Relaxed point defects in TiGeRu2 (Fm-3m)

Each is one defect in a periodic cell, named by the atoms that it adds and removes. Nearby atoms may have rearranged, and its site needn't be the most stable one. Unless it was free, the lattice is the bulk crystal's, which may come from another functional.

Ru in place of one Ti atom (Ge13Ru27Ti12, charge -3, atomic moments summing to 1 μB), loosely relaxed in r2SCAN:
52
Lattice="9.0587 -3.0196 0 0 -9.0587 -3.0196 -3.0196 0 -9.0587" pbc="T T T"
Ru 4.501 -10.572 -10.57
Ru -1.44 -7.549 -10.577
Ru 1.533 -7.546 -10.569
Ru 4.536 -7.543 -10.564
Ge 3.03 -9.058 -9.053
Ti 6.044 -9.079 -9.084
Ge -0.01 -6.04 -9.055
Ti 2.996 -6.046 -9.056
Ti 0.016 -3.021 -9.064
Ge 2.978 -3.019 -9.059
Ti 0.024 -9.047 -9.047
Ge 6.041 -5.933 -9.025
Ru 6.042 -3.144 -8.973
Ru 4.535 -10.578 -7.563
Ru -1.511 -7.562 -7.55
Ru 4.536 -7.543 -7.564
Ru -1.542 -4.531 -7.567
Ru 1.5 -7.56 -7.537
Ru 1.435 -4.55 -7.528
Ru 4.344 -4.53 -7.549
Ru -1.322 -1.486 -7.55
Ru 1.565 -1.512 -7.543
Ti 3.049 -9.055 -6.052
Ti 6.052 -5.968 -6.11
Ge 6.039 -3.057 -6.139
Ge -0.002 -9.064 -5.975
Ge 6.057 -9.048 -6.036
Ti -0.029 -6.076 -6.014
Ge 2.996 -6.051 -6.027
Ge -0.003 -3.028 -6.031
Ti 2.987 -3.02 -6.028
Ru 4.544 -10.562 -4.538
Ru 7.495 -10.602 -4.52
Ru 1.56 -7.563 -4.516
Ru 4.544 -7.535 -4.549
Ru 7.568 -7.533 -4.522
Ru 1.494 -4.53 -4.518
Ru 4.535 -4.524 -4.539
Ru 7.544 -4.509 -4.54
Ru 1.502 -1.502 -4.51
Ti 6.057 -9.054 -3.019
Ge 3.075 -9.04 -3.035
Ge -0.004 -6.081 -3.024
Ti 3.015 -6.037 -3.024
Ge 6.039 -6.042 -3.04
Ti -0.011 -2.978 -2.981
Ge 3.019 -3.025 -3.026
Ti 6.033 -3.023 -3.04
Ru 1.498 -4.515 -1.506
Ru 4.503 -4.537 -1.526
Ru 7.458 -4.529 -1.507
Ru 1.594 -1.497 -1.515

Ru in place of one Ge atom (Ge12Ru27Ti13, charge -2, atomic moments summing to 2 μB), relaxed in r2SCAN:
52
Lattice="9.0587 -3.0196 0 0 -9.0587 -3.0196 -3.0196 0 -9.0587" pbc="T T T"
Ru 4.53 -10.569 -10.571
Ru -1.559 -7.613 -10.608
Ru 1.535 -7.606 -10.605
Ru 4.517 -7.555 -10.577
Ge 3.036 -9.069 -9.066
Ti 6.12 -9.055 -9.064
Ti -0.006 -9.01 -9.071
Ti 2.926 -6.054 -9.063
Ru -0.012 -6.042 -9.07
Ge 6.005 -6.039 -9.06
Ti -0.015 -3.08 -9.056
Ge 3.023 -3.007 -9.061
Ru 4.523 -10.57 -7.557
Ru 4.51 -4.538 -7.557
Ru -1.52 -1.515 -7.552
Ru 1.502 -1.515 -7.556
Ru -1.541 -7.603 -7.529
Ru 1.531 -7.606 -7.527
Ru 4.523 -7.552 -7.55
Ru -1.551 -4.485 -7.519
Ru 1.54 -4.479 -7.519
Ti -0.002 -6.037 -6.127
Ge -0.007 -9.07 -6.031
Ti 3.018 -9.061 -6.035
Ge 6.023 -9.059 -6.042
Ge 3.01 -6.044 -6.028
Ti 6.017 -6.042 -6.038
Ge -0.004 -3.004 -6.034
Ti 3.016 -3.018 -6.035
Ge 6.017 -3.04 -6.044
Ru 4.528 -10.57 -4.527
Ru 7.543 -10.571 -4.542
Ru 1.505 -7.551 -4.529
Ru 4.516 -7.551 -4.532
Ru 7.543 -7.555 -4.535
Ru 1.497 -4.535 -4.538
Ru 4.517 -4.536 -4.525
Ru 7.531 -4.536 -4.541
Ru 1.503 -1.512 -4.53
Ge 3.007 -9.084 -3.035
Ti 6.043 -9.065 -3.031
Ge -0.009 -6.042 -3.039
Ge 6.034 -6.048 -3.026
Ti -0.022 -3.024 -3.034
Ge 3.008 -3.015 -3.038
Ti 6.031 -3.022 -3.026
Ti 3.001 -6.05 -2.93
Ru 1.466 -4.475 -1.543
Ru 4.545 -4.482 -1.538
Ru 7.536 -4.536 -1.511
Ru 1.497 -1.515 -1.52
Ti 9.046 -3.031 -0.013

Ru in place of one Ge atom (Ge12Ru27Ti13, charge -4, atomic moments summing to 2.1 μB), relaxed in r2SCAN:
52
Lattice="9.0587 -3.0196 0 0 -9.0587 -3.0196 -3.0196 0 -9.0587" pbc="T T T"
Ru 4.531 -10.574 -10.567
Ru -1.562 -7.698 -10.617
Ru 1.554 -7.611 -10.617
Ru 4.524 -7.556 -10.578
Ge 3.043 -9.068 -9.069
Ti 6.179 -9.058 -9.097
Ti -0.007 -8.99 -9.062
Ti 2.912 -6.053 -9.07
Ru -0.057 -6.039 -9.128
Ge 6.003 -6.031 -9.051
Ti -0.005 -3.102 -9.053
Ge 3.02 -3.008 -9.059
Ru 4.523 -10.565 -7.559
Ru 4.522 -7.549 -7.557
Ru 4.508 -4.543 -7.563
Ru 1.502 -1.517 -7.552
Ru -1.565 -7.606 -7.506
Ru 1.539 -7.612 -7.531
Ru -1.564 -4.496 -7.503
Ru 1.541 -4.483 -7.505
Ru -1.518 -1.54 -7.548
Ti -0.001 -6.046 -6.137
Ge -0.005 -9.062 -6.034
Ge 6.012 -9.054 -6.04
Ti 3.014 -9.05 -6.039
Ge 3.008 -6.048 -6.021
Ti 6.019 -6.044 -6.039
Ge 6.01 -3.052 -6.036
Ge -0.007 -3.013 -6.033
Ti 3.011 -3.023 -6.04
Ru 4.529 -10.561 -4.525
Ru 7.544 -10.572 -4.534
Ru 7.541 -7.559 -4.527
Ru 1.501 -7.54 -4.525
Ru 4.512 -7.547 -4.532
Ru 1.498 -4.536 -4.532
Ru 4.511 -4.535 -4.529
Ru 7.53 -4.541 -4.545
Ru 1.505 -1.517 -4.534
Ge 3.015 -9.093 -3.04
Ti 6.046 -9.07 -3.026
Ge 0.013 -6.04 -3.017
Ge 6.034 -6.049 -3.03
Ti -0.023 -3.011 -3.038
Ge 3.016 -3.001 -3.045
Ti 6.032 -3.019 -3.028
Ti 2.971 -6.041 -2.862
Ru 4.578 -4.471 -1.558
Ru 7.536 -4.536 -1.517
Ru 1.457 -4.385 -1.541
Ru 1.499 -1.486 -1.522
Ti 9.043 -3.039 -0.015

Ru in place of one Ge atom (Ge12Ru27Ti13, charge -3, atomic moments summing to 3.1 μB), relaxed in r2SCAN:
52
Lattice="9.0587 -3.0196 0 0 -9.0587 -3.0196 -3.0196 0 -9.0587" pbc="T T T"
Ru 4.523 -10.57 -10.566
Ru -1.576 -7.607 -10.629
Ru 1.546 -7.597 -10.618
Ru 4.518 -7.556 -10.575
Ge 3.03 -9.069 -9.068
Ti 6.123 -9.058 -9.062
Ti -0.011 -8.975 -9.068
Ti 2.923 -6.05 -9.065
Ru -0.013 -6.042 -9.069
Ge 6.012 -6.038 -9.058
Ti -0.01 -3.113 -9.059
Ge 3.018 -3.01 -9.059
Ru 4.519 -10.57 -7.556
Ru 4.522 -7.551 -7.552
Ru 4.517 -4.537 -7.561
Ru -1.513 -1.515 -7.551
Ru 1.495 -1.515 -7.556
Ru -1.563 -7.597 -7.506
Ru 1.548 -7.606 -7.517
Ru -1.563 -4.492 -7.507
Ru 1.556 -4.485 -7.499
Ti -0.002 -6.043 -6.13
Ge -0.004 -9.07 -6.034
Ti 3.016 -9.062 -6.036
Ge 6.013 -9.058 -6.034
Ge 3.017 -6.046 -6.023
Ti 6.02 -6.036 -6.043
Ge -0.007 -3.005 -6.036
Ti 3.013 -3.017 -6.035
Ge 6.023 -3.036 -6.045
Ru 4.526 -10.569 -4.524
Ru 7.543 -10.574 -4.537
Ru 7.542 -7.557 -4.531
Ru 1.504 -7.55 -4.531
Ru 4.516 -7.549 -4.536
Ru 1.498 -4.536 -4.537
Ru 4.516 -4.532 -4.53
Ru 7.533 -4.537 -4.545
Ru 1.499 -1.514 -4.533
Ge 3.01 -9.083 -3.033
Ti 6.039 -9.07 -3.026
Ge -0.016 -6.042 -3.045
Ge 6.043 -6.048 -3.034
Ti -0.019 -3.023 -3.033
Ge 3.006 -3.016 -3.036
Ti 6.031 -3.023 -3.025
Ti 3.001 -6.044 -2.927
Ru 1.45 -4.476 -1.554
Ru 4.568 -4.488 -1.56
Ru 7.542 -4.536 -1.513
Ru 1.502 -1.513 -1.517
Ti 9.047 -3.032 -0.014

Ru in place of one Ge atom (Ge26Ru55Ti27, charge +2), loosely relaxed in r2SCAN:
108
Lattice="-9.0587 0 9.0587 0 9.0587 9.0587 -9.0587 9.0587 0" pbc="T T T"
Ti -3.022 3.02 0.002
Ru -1.508 1.509 1.506
Ru -4.533 4.527 1.51
Ru -7.549 7.553 1.51
Ti -3.018 0.001 3.02
Ti -6.039 3.02 3.02
Ge -3.011 3.019 3.022
Ge -6.04 6.039 3.019
Ti -3.019 6.038 3.02
Ge -9.06 9.056 3.021
Ru -4.532 1.511 4.526
Ru -7.549 4.526 4.525
Ru -4.529 4.526 4.53
Ru -1.506 4.529 4.525
Ru -10.57 7.549 4.528
Ru -7.548 7.549 4.531
Ru -4.534 7.553 4.525
Ru -10.562 10.568 4.53
Ru -7.568 10.545 4.551
Ti -6.038 0.001 6.04
Ti -9.057 3.02 6.037
Ge -6.036 3.019 6.046
Ti -3.019 3.019 6.039
Ti -12.069 6.048 6.049
Ge -9.055 6.033 6.036
Ti -6.039 6.037 6.039
Ge -3.024 6.035 6.035
Ti -0.008 6.052 6.047
Ti -9.067 9.046 6.048
Ge -12.081 9.062 6.036
Ge -6.041 9.055 6.042
Ti -3.012 9.051 6.047
Ge -9.062 12.078 6.043
Ru -7.552 1.509 7.549
Ru -10.57 4.523 7.548
Ru -13.589 7.549 7.547
Ru -7.549 7.549 7.548
Ru -4.529 7.549 7.55
Ru -1.513 7.55 7.546
Ru -10.57 10.567 7.548
Ru -7.546 10.568 7.548
Ru -4.529 10.566 7.544
Ru -7.55 13.589 7.543
Ru -7.549 4.531 7.554
Ru -4.532 4.53 7.55
Ru -10.566 7.547 7.552
Ru -13.588 10.567 7.555
Ru -10.568 13.59 7.55
Ti -0.01 9.05 9.048
Ge -9.061 3.02 9.056
Ge -12.082 6.033 9.063
Ti -9.066 6.047 9.051
Ge -6.037 6.043 9.056
Ti -3.012 6.052 9.05
Ti -12.071 9.046 9.051
Ge -15.097 9.056 9.057
Ge -9.055 9.063 9.064
Ti -6.04 9.06 9.059
Ge -3.023 9.065 9.062
Ti -15.095 12.078 9.097
Ge -12.075 12.078 9.055
Ti -9.06 12.079 9.059
Ge -6.042 12.079 9.052
Ge -9.056 15.094 9.062
Ti -6.04 15.097 9.058
Ru -7.563 4.547 10.548
Ru -13.57 10.546 10.548
Ru -16.627 10.551 10.547
Ru -13.57 13.611 10.547
Ru -10.563 4.531 10.569
Ru -13.588 7.55 10.571
Ru -10.569 7.549 10.568
Ru -7.545 7.545 10.573
Ru -4.531 7.549 10.567
Ru -10.572 10.569 10.573
Ru -7.549 10.572 10.568
Ru -4.529 10.571 10.573
Ru -10.575 13.589 10.568
Ru -7.547 13.586 10.572
Ru -10.567 16.607 10.57
Ge -9.059 6.042 12.079
Ti -15.101 9.094 12.077
Ge -12.078 9.056 12.077
Ti -9.059 9.06 12.078
Ge -6.039 9.059 12.079
Ti -18.075 12.077 12.08
Ru -15.098 12.078 12.079
Ti -12.121 12.079 12.077
Ge -9.067 12.079 12.075
Ti -15.096 15.063 12.08
Ge -12.077 15.101 12.077
Ti -9.061 15.097 12.078
Ru -10.568 7.549 13.589
Ru -7.55 7.548 13.586
Ru -13.574 10.55 13.609
Ru -10.574 10.567 13.588
Ru -7.546 10.571 13.588
Ru -16.626 13.611 13.609
Ru -13.569 13.606 13.609
Ru -10.571 13.589 13.592
Ru -13.588 16.604 13.588
Ge -9.056 9.065 15.094
Ti -15.101 12.079 15.059
Ge -12.077 12.078 15.101
Ge -15.099 15.101 15.1
Ru -10.567 10.575 16.609
Ru -13.585 13.589 16.607
Ru -16.607 16.607 16.609

Ti in place of one Ru atom (Ge27Ru53Ti28, charge +2), relaxed in r2SCAN:
108
Lattice="-9.0587 0 9.0587 0 9.0587 9.0587 -9.0587 9.0587 0" pbc="T T T"
Ti -6.044 6.041 0.004
Ru -1.464 1.515 1.513
Ru -4.533 4.533 1.508
Ru -7.55 7.625 1.51
Ti -3.023 0.006 3.019
Ti -6.039 3.02 3.02
Ge -3.03 3.023 3.018
Ti -9.056 6.041 3.015
Ge -6.043 6.03 3.016
Ti -0.037 3.052 3.06
Ge -9.098 9.032 3.062
Ti -5.99 9.017 3.072
Ru -4.53 1.511 4.53
Ru -7.552 4.532 4.527
Ru -4.532 4.53 4.527
Ru -1.511 4.536 4.53
Ru -10.568 7.549 4.53
Ru -7.547 7.538 4.54
Ru -4.529 7.554 4.531
Ru -10.581 10.575 4.543
Ru -7.554 10.575 4.487
Ti -6.041 0.006 6.036
Ti -9.054 3.016 6.036
Ge -6.042 3.023 6.028
Ti -3.02 3.024 6.039
Ti -12.079 6.041 6.038
Ge -9.064 6.037 6.041
Ti -6.04 6.043 6.04
Ge -3.02 6.035 6.038
Ge -12.078 9.055 6.039
Ti -9.058 9.064 6.044
Ti -6.044 12.076 6.043
Ge -6.043 9.063 6.052
Ge -9.058 12.082 6.051
Ru -7.545 4.539 7.538
Ru -4.53 4.536 7.547
Ru -13.589 7.549 7.549
Ru -10.57 7.545 7.548
Ru -4.529 7.549 7.548
Ru -1.514 7.554 7.545
Ru -13.575 10.575 7.537
Ru -10.569 10.569 7.549
Ru -7.55 10.567 7.547
Ru -7.546 1.516 7.598
Ru -10.567 4.527 7.551
Ru -7.552 7.554 7.55
Ru -4.534 10.575 7.553
Ru -10.566 13.588 7.552
Ru -7.548 13.592 7.552
Ge -9.087 3.054 9.032
Ti -5.997 3.056 9.02
Ge -15.055 9.028 9.017
Ti -0.056 9.011 9.005
Ge -12.077 6.037 9.055
Ti -9.055 6.043 9.063
Ge -6.041 6.049 9.06
Ti -3.021 6.043 9.059
Ti -12.075 9.065 9.06
Ge -9.059 9.06 9.059
Ti -6.041 9.06 9.06
Ge -3.033 9.064 9.062
Ge -12.067 12.081 9.061
Ti -9.059 12.078 9.059
Ge -6.04 12.082 9.059
Ti -3.023 12.075 9.064
Ge -9.055 15.088 9.063
Ru -10.579 4.538 10.573
Ru -7.549 4.493 10.569
Ru -13.578 7.539 10.572
Ru -7.549 7.542 10.569
Ru -10.569 7.554 10.566
Ru -4.531 7.554 10.571
Ti -16.611 10.536 10.559
Ru -13.635 10.575 10.565
Ru -10.572 10.566 10.568
Ru -7.55 10.574 10.569
Ru -4.525 10.566 10.57
Ru -13.577 13.597 10.565
Ru -10.567 13.592 10.571
Ru -7.549 13.594 10.569
Ru -10.578 16.597 10.566
Ti -12.078 6.043 12.078
Ge -9.058 6.048 12.077
Ti -6.043 6.043 12.076
Ge -12.067 9.064 12.076
Ti -9.059 9.06 12.078
Ge -6.04 9.059 12.078
Ge -15.077 12.105 12.102
Ti -12.076 12.076 12.074
Ge -9.06 12.082 12.078
Ge -12.08 15.096 12.083
Ru -10.57 7.549 13.59
Ru -7.548 7.554 13.588
Ru -13.577 10.567 13.6
Ru -10.565 10.575 13.584
Ru -7.548 10.566 13.592
Ru -16.612 13.597 13.6
Ru -13.592 13.584 13.585
Ru -10.569 13.589 13.59
Ru -13.586 16.603 13.59
Ti -9.059 6.042 15.097
Ti -12.079 9.063 15.098
Ge -9.056 9.064 15.086
Ge -12.079 12.088 15.098
Ge -15.094 15.096 15.097
Ru -10.58 10.566 16.597
Ru -13.587 13.59 16.608
Ru -16.611 16.597 16.598

Ru in place of one Ti atom (Ge27Ru55Ti26, charge +1, atomic moments summing to 1 μB), relaxed in r2SCAN:
108
Lattice="-9.0587 0 9.0587 0 9.0587 9.0587 -9.0587 9.0587 0" pbc="T T T"
Ru 0 0 0
Ti -3.022 3.022 0
Ti -6.037 6.037 0
Ru -1.504 1.505 1.501
Ru -4.53 4.531 1.508
Ru -7.557 7.561 1.499
Ti -6.038 3.021 3.02
Ge -3.021 3.02 3.021
Ge -6.037 6.038 3.022
Ti -3.02 6.038 3.02
Ge -9.059 9.059 3.044
Ti -6.041 9.059 3.016
Ru -4.53 1.509 4.529
Ru -7.553 4.531 4.529
Ru -4.529 4.527 4.53
Ru -1.507 4.531 4.529
Ru -10.569 7.55 4.528
Ru -7.548 7.546 4.529
Ru -4.53 7.553 4.529
Ru -10.569 10.568 4.529
Ru -7.548 10.571 4.528
Ti -9.059 3.02 6.042
Ge -6.037 3.02 6.037
Ti -3.02 3.021 6.038
Ge -9.059 6.039 6.038
Ti -6.039 6.038 6.039
Ge -3.021 6.038 6.037
Ti -15.1 9.059 6.044
Ge -12.079 9.059 6.038
Ti -9.06 9.059 6.042
Ge -6.038 9.059 6.037
Ti -3.018 9.059 6.043
Ge -9.059 12.078 6.038
Ti -6.039 12.079 6.038
Ti -9.059 15.098 6.042
Ru -10.57 4.532 7.548
Ru -7.548 4.527 7.549
Ru -13.588 7.55 7.549
Ru -10.569 7.546 7.549
Ru -4.53 7.545 7.548
Ru -7.549 7.55 7.548
Ru -13.587 10.568 7.549
Ru -10.569 10.571 7.548
Ru -7.548 10.567 7.548
Ru -4.53 10.572 7.547
Ru -10.569 13.586 7.549
Ru -7.548 13.591 7.548
Ru -7.555 1.505 7.556
Ru -4.53 4.531 7.55
Ru -1.503 7.561 7.558
Ge -9.059 3.032 9.059
Ti -6.038 3.022 9.059
Ge -12.079 6.039 9.059
Ti -9.059 6.036 9.059
Ge -6.039 6.039 9.058
Ti -3.021 6.037 9.058
Ge -15.078 9.059 9.059
Ti -12.077 9.059 9.058
Ge -9.059 9.059 9.059
Ti -6.041 9.059 9.059
Ge -3.04 9.059 9.059
Ge -12.079 12.078 9.059
Ti -9.059 12.081 9.059
Ge -6.039 12.078 9.058
Ge -9.059 15.086 9.059
Ru -10.569 4.526 10.569
Ru -7.549 4.532 10.568
Ru -13.587 7.545 10.57
Ru -7.548 7.546 10.569
Ru -4.531 7.55 10.568
Ru -10.57 7.55 10.569
Ru -16.614 10.557 10.559
Ru -13.588 10.572 10.57
Ru -10.569 10.567 10.57
Ru -7.549 10.571 10.569
Ru -4.53 10.568 10.569
Ru -13.588 13.587 10.567
Ru -10.57 13.591 10.569
Ru -7.548 13.586 10.569
Ru -10.562 16.612 10.561
Ti -9.058 3.02 12.075
Ge -9.059 6.039 12.079
Ge -12.079 9.059 12.08
Ti -9.058 9.059 12.075
Ge -6.038 9.059 12.08
Ti -3.017 9.059 12.074
Ge -15.096 12.079 12.08
Ti -12.078 12.079 12.079
Ge -9.059 12.078 12.079
Ti -15.097 15.097 12.079
Ge -12.08 15.098 12.08
Ti -9.058 15.098 12.075
Ru -10.569 7.546 13.589
Ru -7.549 7.55 13.588
Ru -13.588 10.564 13.588
Ru -10.57 10.571 13.588
Ru -7.548 10.568 13.589
Ru -16.61 13.586 13.589
Ru -13.588 13.59 13.588
Ru -10.565 13.586 13.588
Ru -13.588 16.608 13.588
Ge -9.059 9.059 15.074
Ge -12.08 12.079 15.096
Ge -15.096 15.098 15.096
Ti -12.079 15.097 15.097
Ru -10.56 10.557 16.619
Ru -13.588 13.587 16.61
Ru -16.614 16.613 16.616

Ge in place of one Ru atom (Ge28Ru53Ti27, charge +2), relaxed in r2SCAN:
108
Lattice="-9.0587 0 9.0587 0 9.0587 9.0587 -9.0587 9.0587 0" pbc="T T T"
Ru -1.472 1.511 1.503
Ru -4.532 4.527 1.507
Ru -7.552 7.6 1.508
Ge -3.024 3.02 3.017
Ti -0.015 3.034 3.025
Ge -6.042 6.033 3.016
Ti -3.021 6.034 3.015
Ti -6.013 9.026 3.041
Ge -9.137 8.98 3.089
Ru -4.53 1.51 4.528
Ru -7.55 4.527 4.525
Ru -4.532 4.524 4.527
Ru -1.508 4.524 4.521
Ru -10.587 7.53 4.543
Ru -7.556 7.542 4.53
Ru -4.535 7.548 4.524
Ru -10.57 10.562 4.525
Ru -7.548 10.569 4.475
Ge -6.042 3.02 6.035
Ti -3.024 3.023 6.038
Ge -9.06 6.033 6.039
Ti -6.043 6.032 6.039
Ge -3.022 6.033 6.04
Ti -0.004 6.036 6.037
Ge -12.082 9.057 6.037
Ge -6.04 9.056 6.038
Ti -3.021 9.06 6.038
Ge -9.062 12.079 6.036
Ti -9.061 9.058 6.051
Ti -6.045 12.075 6.051
Ru -10.584 4.539 7.534
Ru -7.556 4.526 7.547
Ru -13.579 7.534 7.534
Ru -10.568 7.546 7.549
Ru -7.549 7.546 7.545
Ru -4.529 7.543 7.543
Ru -13.593 10.561 7.548
Ru -10.574 10.569 7.543
Ru -7.553 10.561 7.537
Ru -4.535 10.566 7.548
Ru -10.571 13.582 7.547
Ru -7.555 13.586 7.545
Ru -7.557 1.511 7.57
Ru -4.541 4.521 7.554
Ru -1.507 7.552 7.552
Ge -9.115 3.074 8.994
Ge -15.043 8.998 8.99
Ti -0.011 9.046 9.04
Ti -6.051 3.011 9.058
Ge -12.079 6.034 9.057
Ge -6.04 6.036 9.054
Ti -3.024 6.034 9.053
Ti -9.059 6.051 9.058
Ti -12.067 9.058 9.056
Ge -9.061 9.058 9.056
Ti -6.042 9.052 9.055
Ge -3.022 9.056 9.053
Ge -12.083 12.079 9.055
Ti -9.064 12.075 9.053
Ge -6.046 12.074 9.059
Ti -3.036 12.075 9.057
Ge -9.061 15.096 9.056
Ti -6.045 15.084 9.057
Ru -10.57 4.527 10.561
Ru -7.552 4.503 10.566
Ru -13.587 7.543 10.56
Ru -10.572 7.546 10.567
Ru -7.55 7.546 10.566
Ru -4.532 7.545 10.561
Ge -16.613 10.553 10.616
Ru -13.632 10.569 10.571
Ru -10.576 10.561 10.563
Ru -7.552 10.569 10.561
Ru -4.526 10.56 10.568
Ru -13.592 13.585 10.57
Ru -10.572 13.586 10.562
Ru -7.552 13.592 10.566
Ru -10.574 16.602 10.571
Ge -9.063 6.041 12.077
Ti -6.043 6.054 12.073
Ge -12.077 9.055 12.078
Ti -9.061 9.053 12.074
Ge -6.042 9.057 12.074
Ti -3.039 9.056 12.074
Ti -12.064 12.076 12.072
Ge -9.057 12.074 12.07
Ti -6.04 12.074 12.076
Ge -15.029 12.15 12.142
Ge -12.083 15.093 12.073
Ti -9.061 15.08 12.073
Ru -10.574 7.543 13.589
Ru -7.555 7.545 13.584
Ru -13.586 10.569 13.589
Ru -10.57 10.567 13.581
Ru -7.549 10.56 13.583
Ru -16.606 13.587 13.585
Ru -13.576 13.601 13.601
Ru -10.566 13.58 13.58
Ru -13.592 16.603 13.583
Ge -9.063 9.056 15.091
Ti -6.042 9.056 15.077
Ge -12.08 12.075 15.096
Ti -9.06 12.076 15.076
Ge -15.102 15.093 15.094
Ti -12.081 15.093 15.099
Ru -10.573 10.569 16.601
Ru -13.596 13.578 16.611
Ru -16.605 16.602 16.601

One Ru vacancy (Ge27Ru53Ti27, charge -2), relaxed in r2SCAN:
107
Lattice="-9.0587 0 9.0587 0 9.0587 9.0587 -9.0587 9.0587 0" pbc="T T T"
Ru -1.53 1.513 1.508
Ru -4.528 4.531 1.508
Ru -7.548 7.528 1.508
Ge -3.013 3.018 3.019
Ti -9.059 6.041 3.02
Ge -6.039 6.043 3.017
Ti -12.074 9.054 3.021
Ge -9.001 9.116 2.961
Ru -4.527 1.511 4.53
Ru -7.549 4.531 4.529
Ru -4.529 4.526 4.529
Ru -1.493 4.513 4.512
Ru -7.549 7.549 4.526
Ru -10.559 7.557 4.52
Ru -4.546 7.565 4.511
Ru -10.564 10.563 4.526
Ru -7.549 10.572 4.548
Ti -9.059 3.019 6.041
Ge -6.038 3.018 6.043
Ti -3.019 3.021 6.038
Ge -9.057 6.037 6.039
Ti -6.041 6.037 6.038
Ge -3.019 6.038 6.038
Ti -15.094 9.054 6.041
Ge -12.077 9.06 6.038
Ti -9.06 9.055 6.036
Ge -6.039 9.059 6.033
Ge -9.058 12.077 6.033
Ru -7.548 1.513 7.527
Ru -10.569 7.543 7.546
Ru -7.55 7.548 7.547
Ru -4.527 7.544 7.547
Ru -10.569 10.57 7.546
Ru -4.529 10.572 7.548
Ru -10.566 13.584 7.549
Ru -7.548 13.59 7.547
Ru -10.557 4.519 7.558
Ru -7.549 4.523 7.551
Ru -4.545 4.512 7.565
Ru -13.595 7.557 7.556
Ru -1.492 7.565 7.565
Ru -13.589 10.563 7.551
Ru -7.548 10.563 7.562
Ti -12.074 3.019 9.056
Ge -8.995 2.955 9.121
Ti -15.094 6.042 9.056
Ge -12.077 6.037 9.059
Ti -9.059 6.033 9.057
Ge -6.039 6.032 9.059
Ti -18.047 9.124 9.126
Ge -15.156 9.118 9.117
Ti -12.08 9.054 9.055
Ge -9.056 9.059 9.059
Ti -6.038 9.056 9.058
Ge -3.013 9.058 9.059
Ti -15.168 12.007 9.128
Ge -12.083 12.076 9.058
Ti -9.056 12.077 9.059
Ge -6.041 12.075 9.061
Ti -12.077 15.096 9.059
Ge -9.056 15.102 9.059
Ru -10.565 4.524 10.567
Ru -7.549 4.55 10.567
Ru -13.589 7.55 10.566
Ru -10.569 7.548 10.566
Ru -4.527 7.547 10.568
Ru -7.547 7.558 10.568
Ru -13.567 10.572 10.567
Ru -10.554 10.564 10.568
Ru -7.548 10.567 10.568
Ru -4.541 10.563 10.569
Ru -13.589 13.582 10.569
Ru -10.569 13.59 10.567
Ru -7.547 13.573 10.568
Ru -10.564 16.608 10.57
Ti -15.165 9.123 12.01
Ti -18.046 12.007 12.007
Ge -15.159 12.015 12.015
Ti -12.077 6.037 12.074
Ge -9.057 6.032 12.077
Ge -12.082 9.058 12.076
Ti -9.057 9.056 12.077
Ge -6.039 9.058 12.076
Ti -12.08 12.078 12.079
Ge -9.055 12.076 12.074
Ti -6.039 12.077 12.076
Ti -15.095 15.092 12.079
Ge -12.077 15.095 12.076
Ru -10.569 7.544 13.589
Ru -7.547 7.547 13.588
Ru -13.59 10.565 13.584
Ru -10.567 10.571 13.587
Ru -7.547 10.563 13.574
Ru -16.605 13.582 13.585
Ru -13.597 13.578 13.577
Ru -10.568 13.586 13.589
Ru -13.584 16.601 13.59
Ti -12.077 9.064 15.097
Ge -9.056 9.058 15.102
Ti -15.095 12.078 15.094
Ge -12.077 12.075 15.097
Ti -18.114 15.096 15.097
Ge -15.098 15.095 15.097
Ti -12.077 15.093 15.097
Ru -10.564 10.565 16.61
Ru -13.585 13.586 16.605
Ru -16.604 16.608 16.609
